Relaxed structures: Pnma Cr3C(010) on Im-3m Na(111)

4 cells of Cr3C(010) on 3 of Na(111), with [10-2] along [1-21]; the film is strained by −0.7% and −1.2% in the plane and +1.0% along its normal. The learned potential PET-MAD placed the film on the substrate, for up to three pairs of terminations. DFT then relaxed up to 6 Å on each side of the interface, with the rest of the substrate held and the rest of the film rigid, and the same atoms of each slab alone.

The interface (32 C, 96 Cr and 30 Na atoms), relaxed in r2SCAN+rVV10:
158
Lattice="0 10.2471 0 -8.8743 -5.1236 0 0 0 38.4" pbc="T T F"
Na -5.908 0.001 7.221
Na -8.866 5.125 7.221
Na -2.95 5.125 7.221
Na -5.917 -3.412 8.409
Na -2.959 1.712 8.409
Na -0.001 6.835 8.409
Na -2.96 -1.707 9.392
Na -5.918 3.417 9.392
Na -0.002 3.417 9.392
Na -5.919 -0.001 10.696
Na -0.003 -0.001 10.696
Na -2.961 5.123 10.696
Na -5.919 -3.417 11.944
Na -2.961 1.707 11.944
Na -0.003 6.83 11.944
Na -8.72 -1.604 13.042
Na -6.204 3.589 13.267
Na -2.998 7.92 13.393
Na -5.41 0.112 14.056
Na -0.649 0.126 14.224
Na -2.931 4.345 14.57
Na -6.535 -3.279 15.415
Na -8.712 1.241 15.671
Na -5.576 2.542 16.761
Na -2.745 1.162 17.121
Na -0.414 3.304 17.241
Na -2.387 7.812 17.202
Na -6.21 -0.572 17.343
Na -8.093 4.359 17.258
Na -4.489 5.565 17.402
Cr -8.852 0.983 19.114
Cr -6.562 -3.159 19.422
Cr -2.104 4.871 19.428
Cr -8.835 -4.057 19.476
Cr -4.452 -1.604 19.506
Cr -2.023 -0.497 19.513
Cr -6.988 2.267 19.453
Cr -4.259 3.28 19.503
Cr -3.917 0.707 20.046
Cr -2.032 2.57 20.024
Cr -6.138 4.528 20.048
Cr -8.249 -1.727 20.084
Cr -6.606 -0.033 20.11
Cr -8.72 3.876 20.095
Cr -4.226 6.468 20.129
Cr -1.753 7.148 20.09
Cr -8.248 1.607 21.314
Cr -5.601 2.214 21.307
C -0.552 2.196 21.348
Cr -3.795 4.218 21.346
Cr -1.127 4.74 21.332
Cr -7.833 -4.175 21.378
Cr -5.997 -2.2 21.366
Cr -3.408 -1.572 21.377
C -5.036 -0.37 21.354
Cr -1.595 0.417 21.385
C -3.546 2.205 21.356
C -7.224 3.386 21.392
C -2.751 5.933 21.412
C -5.8 6.053 21.361
C -1.382 8.656 21.414
C -8 -0.336 21.559
Cr -3.858 0.695 22.626
Cr -2.035 2.664 22.624
Cr -8.695 3.924 22.619
Cr -6.057 4.507 22.616
Cr -4.25 6.51 22.633
Cr -1.622 7.079 22.617
Cr -8.269 -1.92 22.664
Cr -6.448 0.126 22.667
Cr -6.51 -3.451 23.412
Cr -4.716 -1.444 23.421
Cr -2.081 -0.874 23.418
Cr -8.741 0.409 23.429
Cr -0.281 1.119 23.427
Cr -6.943 2.401 23.401
Cr -4.308 2.961 23.396
Cr -2.491 4.96 23.408
C -7.995 -2.914 24.683
Cr -6.968 -1.144 24.68
C -3.558 -0.352 24.683
C -7.214 0.843 24.68
Cr -5.173 0.88 24.679
Cr -2.531 1.418 24.68
C -2.777 3.405 24.68
Cr -0.736 3.442 24.679
C -5.776 3.491 24.683
Cr -7.392 4.723 24.679
Cr -4.749 5.261 24.68
C -1.339 6.053 24.683
C -4.995 7.248 24.68
Cr -2.954 7.284 24.679
Cr -0.312 7.822 24.68
C -0.558 9.809 24.68
Cr -6.523 -3.454 25.968
Cr -4.705 -1.446 25.963
Cr -2.086 -0.892 25.968
Cr -8.742 0.389 25.968
Cr -0.268 1.115 25.963
Cr -6.924 2.396 25.963
Cr -4.304 2.95 25.968
Cr -2.486 4.958 25.963
Cr -8.275 -1.927 26.71
Cr -6.459 0.081 26.705
Cr -3.838 0.635 26.71
Cr -2.022 2.643 26.705
Cr -8.677 3.924 26.705
Cr -6.056 4.478 26.71
Cr -4.24 6.485 26.705
Cr -1.619 7.04 26.71
Cr -7.809 -4.217 28.015
Cr -6.006 -2.217 28.017
Cr -3.372 -1.655 28.015
C -4.982 -0.479 27.991
C -8.006 -0.357 27.977
Cr -1.569 0.345 28.017
Cr -8.224 1.626 28.017
C -0.545 2.083 27.991
Cr -5.59 2.188 28.015
C -3.569 2.204 27.977
C -7.201 3.364 27.991
Cr -3.787 4.188 28.017
Cr -1.153 4.75 28.015
C -2.764 5.926 27.991
C -5.788 6.047 27.977
C -1.351 8.609 27.977
Cr -8.268 -1.913 29.23
Cr -6.466 0.08 29.234
Cr -3.83 0.649 29.23
Cr -2.029 2.642 29.234
Cr -8.684 3.923 29.234
Cr -6.049 4.492 29.23
Cr -4.247 6.485 29.234
Cr -1.612 7.054 29.23
Cr -6.531 -3.493 30.114
Cr -4.745 -1.458 30.113
Cr -2.094 -0.931 30.114
Cr -8.75 0.35 30.114
Cr -0.307 1.103 30.113
Cr -6.963 2.384 30.113
Cr -4.313 2.912 30.114
Cr -2.526 4.946 30.113
C -8.028 -2.793 31.114
C -3.591 -0.231 31.114
C -7.11 0.737 31.115
C -2.672 3.299 31.115
C -5.809 3.611 31.114
C -1.372 6.173 31.114
C -4.891 7.142 31.115
C -0.454 9.704 31.115
Cr -6.879 -1.182 31.156
Cr -5.14 0.926 31.155
Cr -2.442 1.38 31.156
Cr -0.703 3.488 31.155
Cr -7.358 4.769 31.155
Cr -4.66 5.222 31.156
Cr -2.921 7.331 31.155
Cr -0.223 7.784 31.156

The strained slab of Pnma Cr3C(010) alone (32 C and 96 Cr atoms), relaxed in r2SCAN+rVV10:
128
Lattice="0 10.2471 0 -8.8743 -5.1236 0 0 0 25.6" pbc="T T F"
Cr -6.664 -3.144 6.933
Cr -4.541 -1.692 6.934
Cr -2.226 -0.584 6.933
Cr -0.104 0.872 6.935
Cr -6.761 2.153 6.935
Cr -4.444 3.258 6.933
Cr -2.321 4.714 6.935
Cr -0.008 5.823 6.932
Cr -8.464 -1.919 7.57
Cr -6.601 -0.03 7.567
Cr -4.028 0.641 7.57
Cr -2.163 2.531 7.566
Cr -8.819 3.813 7.566
Cr -6.246 4.485 7.57
Cr -4.382 6.375 7.567
Cr -1.81 7.046 7.57
Cr -7.954 -4.25 8.811
Cr -6.143 -2.262 8.812
Cr -3.517 -1.688 8.811
Cr -1.706 0.3 8.812
Cr -8.362 1.581 8.812
Cr -5.736 2.155 8.81
Cr -3.924 4.142 8.811
Cr -1.298 4.716 8.811
C -5.122 -0.488 8.865
C -8.125 -0.41 8.867
C -0.684 2.074 8.865
C -3.688 2.151 8.866
C -7.34 3.355 8.865
C -2.903 5.916 8.865
C -5.906 5.994 8.867
C -1.469 8.556 8.866
Cr -8.398 -1.951 10.113
Cr -6.593 0.042 10.113
Cr -3.961 0.611 10.113
Cr -2.155 2.604 10.112
Cr -8.811 3.885 10.113
Cr -6.179 4.453 10.113
Cr -4.374 6.447 10.113
Cr -1.743 7.015 10.113
Cr -6.635 -3.498 10.886
Cr -4.838 -1.5 10.891
Cr -2.198 -0.936 10.886
Cr -8.854 0.345 10.886
Cr -0.401 1.061 10.891
Cr -7.056 2.342 10.891
Cr -4.417 2.906 10.886
Cr -2.619 4.904 10.891
C -8.114 -2.972 12.154
Cr -7.087 -1.202 12.151
C -3.677 -0.41 12.154
C -7.333 0.785 12.152
Cr -5.292 0.822 12.15
Cr -2.65 1.36 12.151
C -2.896 3.347 12.152
C -5.896 3.433 12.154
Cr -0.855 3.384 12.15
Cr -7.511 4.665 12.15
Cr -4.868 5.203 12.151
C -1.458 5.995 12.154
C -5.115 7.19 12.152
Cr -3.074 7.226 12.15
Cr -0.431 7.765 12.151
C -0.677 9.751 12.152
Cr -6.642 -3.512 13.439
Cr -4.824 -1.504 13.435
Cr -2.205 -0.95 13.439
Cr -8.861 0.331 13.439
Cr -0.387 1.058 13.435
Cr -7.043 2.339 13.435
Cr -4.424 2.893 13.439
Cr -2.606 4.9 13.435
Cr -8.394 -1.984 14.181
Cr -6.578 0.023 14.176
Cr -3.957 0.577 14.181
Cr -2.141 2.585 14.176
Cr -8.797 3.866 14.176
Cr -6.175 4.42 14.181
Cr -4.36 6.428 14.176
Cr -1.738 6.982 14.181
C -8.126 -0.415 15.449
C -3.688 2.147 15.449
C -5.907 5.989 15.449
C -1.47 8.551 15.449
Cr -7.928 -4.274 15.487
Cr -6.125 -2.274 15.488
Cr -3.491 -1.713 15.487
C -5.102 -0.536 15.462
Cr -1.688 0.287 15.488
Cr -8.343 1.568 15.488
C -0.664 2.025 15.462
Cr -5.71 2.13 15.487
C -7.32 3.306 15.462
Cr -3.906 4.13 15.488
Cr -1.273 4.692 15.487
C -2.883 5.868 15.462
Cr -8.387 -1.97 16.701
Cr -6.585 0.022 16.705
Cr -3.95 0.591 16.701
Cr -2.148 2.584 16.705
Cr -8.804 3.865 16.705
Cr -6.168 4.434 16.701
Cr -4.367 6.427 16.705
Cr -1.731 6.996 16.701
Cr -6.65 -3.551 17.585
Cr -4.864 -1.516 17.584
Cr -2.213 -0.989 17.585
Cr -8.869 0.292 17.585
Cr -0.427 1.046 17.584
Cr -7.082 2.326 17.584
Cr -4.432 2.854 17.585
Cr -2.645 4.888 17.584
C -8.147 -2.851 18.586
Cr -6.998 -1.24 18.628
C -3.71 -0.289 18.586
C -7.229 0.68 18.586
Cr -5.259 0.868 18.626
Cr -2.561 1.322 18.628
C -2.792 3.241 18.586
Cr -0.822 3.43 18.626
C -5.928 3.554 18.586
Cr -7.478 4.711 18.626
Cr -4.78 5.165 18.628
C -1.491 6.115 18.586
C -5.01 7.084 18.586
Cr -3.041 7.273 18.626
Cr -0.343 7.726 18.628
C -0.573 9.646 18.586

The interface (32 C, 96 Cr and 30 Na atoms), relaxed in r2SCAN+rVV10:
158
Lattice="0 10.2471 0 -8.8743 -5.1236 0 0 0 38.4" pbc="T T F"
Na -5.908 0.001 7.29
Na -8.866 5.125 7.29
Na -2.95 5.125 7.29
Na -5.917 -3.412 8.479
Na -2.959 1.712 8.479
Na -0.001 6.835 8.479
Na -2.96 -1.707 9.461
Na -5.918 3.417 9.461
Na -0.002 3.417 9.461
Na -5.919 -0.001 10.765
Na -0.003 -0.001 10.765
Na -2.961 5.123 10.765
Na -5.919 -3.417 12.014
Na -2.961 1.707 12.014
Na -0.003 6.83 12.014
Na -5.764 3.55 13.135
Na -3.234 -1.512 13.424
Na -0.049 2.598 13.577
Na -6.635 0.017 14.203
Na -2.304 5.174 14.167
Na -8.835 4.268 14.566
Na -5.579 6.652 15.498
Na -3.932 1.893 15.588
Na -2.195 7.371 16.979
Na -8.037 1.396 17.08
Na -8.279 -2.138 17.273
Na -5.041 -0.799 17.282
Na -1.417 0.563 17.301
Na -6.475 4.108 17.253
Na -3.259 4.505 17.376
Cr -4.978 6.329 19.348
Cr -7.662 -4.399 19.418
Cr -5.4 1.945 19.369
Cr -2.748 2.406 19.428
Cr -0.977 4.528 19.409
C -3.023 6.449 19.446
Cr -0.529 8.828 19.399
C -6.544 -2.776 19.464
Cr -3.232 -1.861 19.476
C -2.093 -0.275 19.526
Cr -7.176 -0.178 19.466
C -8.725 0.999 19.476
C -0.795 2.588 19.477
C -4.308 3.556 19.459
C -7.478 3.918 19.491
C -5.227 0.04 19.551
Cr -7.591 2.252 20.447
Cr -5.805 4.26 20.43
Cr -1.365 6.809 20.44
Cr -8.043 -2.158 20.515
Cr -5.4 -1.601 20.536
Cr -3.589 0.415 20.531
Cr -0.95 0.96 20.51
Cr -3.19 4.82 20.462
Cr -8.506 0.13 21.395
Cr -5.891 0.723 21.409
Cr -4.078 2.69 21.383
Cr -1.455 3.272 21.384
Cr -8.1 4.55 21.394
Cr -6.29 6.518 21.371
Cr -3.655 7.107 21.384
Cr -1.84 9.076 21.407
Cr -8.532 -3.4 22.612
C -5.141 -2.599 22.633
C -8.782 -1.42 22.649
Cr -6.735 -1.395 22.607
Cr -4.092 -0.839 22.611
Cr -2.293 1.171 22.605
Cr -6.322 3.015 22.584
C -2.93 3.817 22.644
Cr -4.525 5.008 22.582
Cr -1.883 5.566 22.589
Cr -0.082 7.571 22.584
C -0.704 -0.03 22.651
C -4.336 1.142 22.652
C -7.366 1.261 22.66
C -6.566 4.99 22.661
C -2.123 7.539 22.668
Cr -8.502 0.136 23.927
Cr -5.878 0.726 23.93
Cr -4.065 2.701 23.921
Cr -1.445 3.286 23.925
Cr -8.1 4.557 23.933
Cr -6.276 6.542 23.918
Cr -3.665 7.118 23.93
Cr -1.838 9.1 23.929
Cr -8.046 -2.144 24.657
Cr -5.425 -1.589 24.662
Cr -3.609 0.418 24.657
Cr -0.987 0.972 24.662
Cr -7.643 2.253 24.662
Cr -5.827 4.261 24.657
Cr -3.206 4.815 24.662
Cr -1.39 6.823 24.657
C -6.572 -2.684 25.942
Cr -7.175 -0.075 25.944
C -2.135 -0.122 25.942
C -5.136 -0.033 25.944
C -8.791 1.159 25.942
Cr -5.382 1.952 25.943
Cr -2.738 2.487 25.944
C -0.698 2.529 25.944
C -4.354 3.721 25.942
C -7.354 3.81 25.944
Cr -0.945 4.514 25.943
Cr -7.6 5.795 25.943
Cr -4.957 6.33 25.944
C -2.917 6.372 25.944
Cr -3.163 8.356 25.943
Cr -0.519 8.891 25.944
Cr -8.053 -2.133 27.196
Cr -5.392 -1.608 27.188
Cr -3.616 0.429 27.196
Cr -0.955 0.953 27.188
Cr -7.61 2.234 27.188
Cr -5.834 4.271 27.196
Cr -3.173 4.796 27.188
Cr -1.397 6.833 27.196
Cr -8.527 0.15 27.984
Cr -5.88 0.682 27.984
Cr -4.09 2.712 27.984
Cr -1.442 3.244 27.984
Cr -8.098 4.525 27.984
Cr -6.308 6.554 27.984
Cr -3.661 7.087 27.984
Cr -1.871 9.116 27.984
C -5.136 -2.647 29.248
C -8.82 -1.39 29.242
C -0.699 -0.085 29.248
C -7.355 1.196 29.248
C -4.383 1.172 29.242
C -2.918 3.758 29.248
C -6.601 5.015 29.242
C -2.164 7.576 29.242
Cr -8.539 -3.426 29.263
Cr -6.759 -1.386 29.263
Cr -4.102 -0.865 29.263
Cr -2.322 1.176 29.263
Cr -6.321 2.978 29.263
Cr -4.54 5.019 29.263
Cr -1.884 5.54 29.263
Cr -0.103 7.581 29.263
Cr -6.402 -3.618 30.551
Cr -1.965 -1.056 30.551
Cr -8.62 0.225 30.551
Cr -5.851 0.562 30.551
Cr -4.183 2.787 30.551
Cr -1.414 3.124 30.551
Cr -8.07 4.404 30.551
Cr -3.633 6.966 30.551
Cr -7.743 -1.857 31.117
Cr -5.005 -1.477 31.119
Cr -3.306 0.705 31.117
Cr -0.568 1.085 31.119
Cr -7.224 2.366 31.119
Cr -5.525 4.547 31.117
Cr -2.787 4.928 31.119
Cr -1.087 7.109 31.117

The strained slab of Pnma Cr3C(010) alone (32 C and 96 Cr atoms), relaxed in r2SCAN+rVV10:
128
Lattice="0 10.2471 0 -8.8743 -5.1236 0 0 0 25.6" pbc="T T F"
Cr -7.181 -0.122 6.946
Cr -5.429 1.969 6.944
Cr -2.744 2.44 6.946
Cr -0.992 4.531 6.944
Cr -7.648 5.812 6.944
Cr -4.963 6.282 6.946
Cr -3.211 8.374 6.944
Cr -0.525 8.844 6.947
C -6.52 -2.819 6.993
C -2.083 -0.257 6.993
C -5.219 0.048 6.993
C -8.738 1.024 6.993
C -0.781 2.61 6.993
C -4.301 3.586 6.993
C -7.437 3.891 6.993
C -3 6.453 6.993
Cr -8.029 -2.171 8.01
Cr -5.406 -1.585 8.01
Cr -3.592 0.391 8.01
Cr -0.969 0.977 8.01
Cr -7.625 2.258 8.01
Cr -5.811 4.233 8.01
Cr -3.188 4.82 8.01
Cr -1.374 6.795 8.01
Cr -8.497 0.101 8.884
Cr -5.896 0.72 8.884
Cr -4.059 2.663 8.884
Cr -1.459 3.282 8.884
Cr -8.115 4.562 8.885
Cr -6.278 6.506 8.884
Cr -3.678 7.124 8.885
Cr -1.841 9.067 8.884
Cr -8.534 -3.405 10.109
Cr -6.736 -1.399 10.105
Cr -4.097 -0.843 10.109
Cr -2.298 1.163 10.105
Cr -6.315 2.999 10.109
Cr -4.517 5.005 10.105
Cr -1.878 5.561 10.109
Cr -0.08 7.567 10.105
C -5.145 -2.596 10.164
C -8.78 -1.429 10.169
C -0.708 -0.035 10.164
C -4.343 1.133 10.169
C -7.364 1.246 10.164
C -2.927 3.808 10.164
C -6.561 4.975 10.169
C -2.124 7.537 10.169
Cr -8.499 0.127 11.431
Cr -5.881 0.711 11.435
Cr -4.062 2.689 11.431
Cr -1.444 3.272 11.435
Cr -8.1 4.553 11.435
Cr -6.28 6.532 11.431
Cr -3.662 7.115 11.435
Cr -1.843 9.093 11.431
Cr -8.043 -2.15 12.166
Cr -5.422 -1.596 12.171
Cr -3.606 0.412 12.166
Cr -0.985 0.966 12.171
Cr -7.64 2.247 12.171
Cr -5.825 4.254 12.166
Cr -3.203 4.809 12.171
Cr -1.387 6.816 12.166
C -6.569 -2.69 13.452
Cr -7.173 -0.081 13.453
C -2.132 -0.128 13.452
C -5.133 -0.039 13.453
C -8.788 1.153 13.452
Cr -5.379 1.946 13.452
Cr -2.735 2.481 13.453
C -0.696 2.523 13.453
C -4.351 3.714 13.452
C -7.351 3.804 13.453
Cr -0.942 4.507 13.452
Cr -7.598 5.788 13.452
Cr -4.954 6.323 13.453
C -2.914 6.365 13.453
Cr -3.161 8.35 13.452
Cr -0.517 8.885 13.453
Cr -8.05 -2.14 14.706
Cr -5.389 -1.615 14.697
Cr -3.613 0.422 14.706
Cr -0.952 0.947 14.697
Cr -7.608 2.228 14.697
Cr -5.832 4.265 14.706
Cr -3.171 4.79 14.697
Cr -1.395 6.827 14.706
Cr -8.524 0.144 15.494
Cr -5.877 0.676 15.494
Cr -4.087 2.705 15.494
Cr -1.44 3.238 15.494
Cr -8.095 4.519 15.494
Cr -6.305 6.548 15.494
Cr -3.658 7.08 15.494
Cr -1.868 9.11 15.494
Cr -8.537 -3.433 16.772
C -5.134 -2.653 16.758
C -8.817 -1.396 16.751
Cr -6.756 -1.392 16.772
Cr -4.1 -0.871 16.772
C -0.697 -0.091 16.758
C -7.352 1.19 16.758
C -4.38 1.166 16.751
Cr -2.319 1.17 16.772
Cr -6.318 2.972 16.772
C -2.915 3.752 16.758
C -6.599 5.008 16.751
Cr -4.538 5.012 16.772
Cr -1.881 5.534 16.772
C -2.161 7.57 16.751
Cr -0.101 7.574 16.772
Cr -6.399 -3.624 18.06
Cr -1.962 -1.062 18.06
Cr -8.618 0.219 18.06
Cr -5.848 0.556 18.061
Cr -4.181 2.781 18.06
Cr -1.411 3.117 18.061
Cr -8.067 4.398 18.061
Cr -3.63 6.96 18.061
Cr -7.74 -1.863 18.626
Cr -5.002 -1.483 18.628
Cr -3.303 0.698 18.626
Cr -0.565 1.079 18.628
Cr -7.221 2.36 18.628
Cr -5.522 4.541 18.626
Cr -2.784 4.922 18.628
Cr -1.085 7.103 18.626

The interface (32 C, 96 Cr and 30 Na atoms), relaxed in r2SCAN+rVV10:
158
Lattice="0 10.2471 0 -8.8743 -5.1236 0 0 0 38.4" pbc="T T F"
Na -5.908 0.001 7.232
Na -8.866 5.125 7.232
Na -2.95 5.125 7.232
Na -5.917 -3.412 8.421
Na -2.959 1.712 8.421
Na -0.001 6.835 8.421
Na -2.96 -1.707 9.403
Na -5.918 3.417 9.403
Na -0.002 3.417 9.403
Na -5.919 -0.001 10.707
Na -0.003 -0.001 10.707
Na -2.961 5.123 10.707
Na -5.919 -3.417 11.956
Na -2.961 1.707 11.956
Na -0.003 6.83 11.956
Na -8.798 -1.604 13.033
Na -2.887 8.345 13.059
Na -6.142 3.531 13.299
Na -5.781 0.179 13.967
Na -0.172 0.317 14.29
Na -3.055 4.821 14.263
Na -8.828 1.266 15.595
Na -5.949 -2.893 15.806
Na -3.234 -0.389 16.204
Na -3.258 2.635 17.035
Na -0.066 3.033 17.064
Na -6.097 4.477 17.141
Na -2.884 6.61 17.189
Na -0.274 9.12 17.319
Na -6.341 0.254 17.422
Cr -6.192 -2.27 19.117
Cr -7.855 -3.991 19.187
Cr -3.261 -1.239 19.184
Cr -1.729 0.635 19.203
Cr -8.285 1.833 19.277
Cr -5.6 2.481 19.332
Cr -3.748 4.571 19.311
Cr -1.166 4.993 19.261
Cr -7.795 -0.544 20.14
Cr -3.355 2.093 20.159
Cr -0.749 2.593 20.238
Cr -7.407 4.038 20.183
Cr -5.582 6.072 20.224
Cr -3.029 6.637 20.209
Cr -1.154 8.557 20.191
C -4.586 -2.324 20.325
Cr -5.16 -0.123 20.273
C -6.718 1.111 20.263
C -7.646 -2.459 20.434
C -0.173 0.036 20.384
C -2.328 3.767 20.401
C -5.431 4.094 20.394
C -1.06 6.599 20.381
C -3.193 0.186 20.497
Cr -8.254 1.837 21.541
Cr -7.853 -4.019 21.634
Cr -6.067 -2.016 21.649
Cr -5.633 2.386 21.558
Cr -3.833 4.46 21.611
Cr -1.165 4.948 21.582
Cr -3.369 -1.425 21.66
Cr -1.616 0.601 21.654
Cr -8.338 -1.696 22.332
Cr -6.518 0.301 22.312
Cr -2.095 2.875 22.346
Cr -8.728 4.129 22.31
Cr -6.088 4.7 22.316
Cr -4.295 6.721 22.333
Cr -1.643 7.246 22.327
Cr -3.9 0.878 22.351
Cr -6.56 -3.254 23.631
C -6.813 -1.236 23.624
Cr -4.757 -1.229 23.643
Cr -2.099 -0.689 23.634
Cr -8.762 0.594 23.622
C -2.366 1.318 23.639
Cr -0.314 1.33 23.635
C -5.383 1.406 23.626
Cr -6.986 2.623 23.601
Cr -4.342 3.157 23.619
C -0.937 3.969 23.631
C -7.582 5.221 23.618
C -4.588 5.164 23.631
Cr -2.54 5.188 23.617
C -0.15 7.721 23.625
C -3.136 7.795 23.622
Cr -8.331 -1.698 24.907
Cr -6.513 0.31 24.903
Cr -3.894 0.864 24.907
Cr -2.076 2.871 24.903
Cr -8.732 4.152 24.903
Cr -6.113 4.706 24.907
Cr -4.295 6.714 24.903
Cr -1.676 7.268 24.907
Cr -7.864 -4.013 25.649
Cr -6.049 -2.006 25.645
Cr -3.427 -1.452 25.649
Cr -1.611 0.556 25.645
Cr -8.267 1.837 25.645
Cr -5.646 2.391 25.649
Cr -3.83 4.399 25.645
Cr -1.209 4.953 25.649
C -7.576 -2.456 26.934
C -4.572 -2.54 26.945
Cr -7.824 -0.446 26.922
C -0.135 0.021 26.945
Cr -5.173 0.083 26.919
C -3.139 0.105 26.934
C -6.791 1.302 26.945
Cr -3.387 2.116 26.922
Cr -0.736 2.644 26.919
Cr -7.392 3.925 26.919
C -5.357 3.948 26.934
C -2.354 3.864 26.945
Cr -5.606 5.959 26.922
Cr -2.955 6.487 26.919
C -0.92 6.51 26.934
Cr -1.169 8.52 26.922
Cr -7.831 -4.03 28.209
Cr -6.067 -1.972 28.21
Cr -3.394 -1.469 28.209
Cr -1.63 0.59 28.21
Cr -8.286 1.871 28.21
Cr -5.613 2.374 28.209
Cr -3.849 4.433 28.21
Cr -1.176 4.936 28.209
Cr -8.34 -1.759 28.984
Cr -6.568 0.297 28.985
Cr -3.903 0.803 28.984
Cr -2.131 2.859 28.985
Cr -8.787 4.14 28.985
Cr -6.122 4.646 28.984
Cr -4.35 6.702 28.985
Cr -1.685 7.207 28.984
C -6.745 -1.316 30.203
C -2.308 1.245 30.203
C -5.388 1.467 30.192
C -0.95 4.028 30.192
C -4.526 5.088 30.203
C -7.606 5.309 30.192
C -0.089 7.65 30.203
C -3.169 7.871 30.192
Cr -6.554 -3.264 30.321
Cr -4.766 -1.244 30.317
Cr -2.117 -0.702 30.321
Cr -8.772 0.579 30.321
Cr -0.329 1.317 30.317
Cr -6.985 2.598 30.317
Cr -4.335 3.14 30.321
Cr -2.548 5.16 30.317
Cr -8.371 -1.863 31.243
Cr -6.666 0.335 31.243
Cr -3.934 0.699 31.243
Cr -2.229 2.896 31.243
Cr -6.153 4.541 31.243
Cr -4.448 6.739 31.243
Cr -1.716 7.103 31.243
Cr -0.011 9.301 31.243

The strained slab of Pnma Cr3C(010) alone (32 C and 96 Cr atoms), relaxed in r2SCAN+rVV10:
128
Lattice="0 10.2471 0 -8.8743 -5.1236 0 0 0 25.6" pbc="T T F"
Cr -8.141 1.988 6.802
Cr -5.67 2.28 6.781
Cr -3.703 4.549 6.802
Cr -1.234 4.842 6.782
Cr -7.785 -3.969 6.861
Cr -6.022 -1.955 6.865
Cr -3.348 -1.406 6.861
Cr -1.585 0.606 6.866
Cr -7.962 -0.372 7.821
Cr -5.216 0.102 7.792
Cr -3.526 2.189 7.821
Cr -0.778 2.664 7.792
Cr -7.358 3.918 7.793
Cr -5.57 5.913 7.804
Cr -2.921 6.48 7.793
Cr -1.133 8.475 7.804
C -7.689 -2.327 7.93
C -3.252 0.235 7.931
C -5.329 3.923 7.894
C -0.892 6.484 7.894
C -4.542 7.602 7.934
C -0.104 10.164 7.935
C -6.8 1.232 8.019
C -2.363 3.793 8.019
Cr -7.842 -3.992 9.146
Cr -6.07 -1.969 9.146
Cr -3.405 -1.43 9.146
Cr -1.633 0.593 9.146
Cr -8.277 1.89 9.188
Cr -5.641 2.408 9.21
Cr -3.84 4.452 9.188
Cr -1.204 4.969 9.21
Cr -8.319 -1.719 9.916
Cr -6.547 0.298 9.93
Cr -3.882 0.843 9.916
Cr -2.11 2.859 9.93
Cr -8.755 4.176 9.913
Cr -6.097 4.694 9.913
Cr -4.318 6.738 9.913
Cr -1.66 7.256 9.913
Cr -6.548 -3.259 11.204
C -6.803 -1.26 11.216
Cr -4.764 -1.228 11.205
Cr -2.11 -0.697 11.203
Cr -8.781 0.594 11.222
C -2.366 1.302 11.216
Cr -0.327 1.334 11.205
C -5.369 1.387 11.204
Cr -6.987 2.606 11.21
Cr -4.344 3.156 11.222
C -0.932 3.949 11.204
C -7.588 5.238 11.198
C -4.594 5.169 11.204
Cr -2.55 5.167 11.21
C -0.157 7.73 11.204
C -3.151 7.8 11.198
Cr -8.336 -1.701 12.488
Cr -6.518 0.306 12.484
Cr -3.899 0.861 12.488
Cr -2.081 2.868 12.484
Cr -8.737 4.149 12.484
Cr -6.117 4.703 12.488
Cr -4.3 6.711 12.484
Cr -1.68 7.265 12.488
Cr -7.869 -4.016 13.23
Cr -6.053 -2.009 13.226
Cr -3.432 -1.455 13.23
Cr -1.616 0.553 13.226
Cr -8.272 1.834 13.226
Cr -5.651 2.388 13.23
Cr -3.835 4.395 13.226
Cr -1.213 4.95 13.23
C -7.58 -2.46 14.515
C -4.577 -2.543 14.526
Cr -7.829 -0.449 14.503
C -0.14 0.018 14.526
Cr -5.178 0.08 14.5
C -3.143 0.102 14.515
C -6.796 1.299 14.526
Cr -3.392 2.113 14.503
Cr -0.741 2.641 14.5
Cr -7.396 3.922 14.5
C -5.362 3.945 14.515
C -2.358 3.861 14.526
Cr -5.611 5.956 14.503
Cr -2.959 6.484 14.5
C -0.925 6.507 14.515
Cr -1.173 8.517 14.503
Cr -7.836 -4.034 15.791
Cr -6.072 -1.975 15.791
Cr -3.399 -1.472 15.791
Cr -1.635 0.587 15.791
Cr -8.29 1.868 15.791
Cr -5.617 2.371 15.791
Cr -3.853 4.43 15.791
Cr -1.18 4.933 15.791
Cr -8.345 -1.762 16.566
Cr -6.573 0.294 16.567
Cr -3.908 0.8 16.566
Cr -2.136 2.856 16.567
Cr -8.792 4.137 16.567
Cr -6.126 4.643 16.566
Cr -4.354 6.699 16.567
Cr -1.689 7.204 16.566
C -6.75 -1.319 17.785
C -2.312 1.242 17.785
C -5.392 1.464 17.773
C -0.955 4.025 17.773
C -4.531 5.085 17.785
C -7.611 5.306 17.773
C -0.094 7.647 17.785
C -3.174 7.868 17.773
Cr -6.559 -3.267 17.902
Cr -4.771 -1.248 17.898
Cr -2.121 -0.706 17.902
Cr -8.777 0.575 17.902
Cr -0.334 1.314 17.898
Cr -6.989 2.595 17.898
Cr -4.34 3.137 17.902
Cr -2.552 5.157 17.898
Cr -8.376 -1.866 18.824
Cr -6.671 0.332 18.824
Cr -3.939 0.695 18.824
Cr -2.234 2.893 18.824
Cr -6.157 4.538 18.824
Cr -4.452 6.736 18.824
Cr -1.72 7.1 18.824
Cr -0.015 9.298 18.824
